Relaxed crystal structures

BiTaO4 (C2/c), relaxed in PBEsol:
{"group": "I2/a", "cell": {"a": 5.043, "b": 11.165, "c": 5.601, "beta": 96.83}, "sites": [["Bi", "4e", 0.25, 0.6422, 0], ["Ta", "4e", 0.25, 0.0912, 0], ["O", "8f", 0.01, 0.031, 0.2217], ["O", "8f", 0.4912, 0.2085, 0.1488]]}

BiPaO4 (I41/amd), relaxed in PBEsol:
{"group": "I4_1/amd", "origin": 2, "cell": {"a": 5.469, "c": 10.799}, "sites": [["Bi", "4a", 0, 0.75, 0.125], ["Pa", "4b", 0, 0.25, 0.375], ["O", "16f", 0.27, 0, 0]]}

BiPaO4 (P4/nmm), relaxed in r2SCAN:
{"group": "P4/nmm", "origin": 2, "cell": {"a": 3.844, "c": 11.274}, "sites": [["Bi", "2c", 0.25, 0.25, 0.1145], ["Pa", "2c", 0.25, 0.25, 0.6281], ["O", "2a", 0.75, 0.25, 0], ["O", "4f", 0.75, 0.25, 0.2722], ["O", "2b", 0.75, 0.25, 0.5]]}

BiPaO4 (Pnna), relaxed in r2SCAN:
{"group": "Pnna", "cell": {"a": 5.882, "b": 12.649, "c": 5.414}, "sites": [["Bi", "4c", 0.25, 0, 0.6947], ["Pa", "4d", 0.3695, 0.25, 0.25], ["O", "8e", 0.1298, 0.3129, 0.511], ["O", "8e", 0.4287, 0.4051, 0.0652]]}
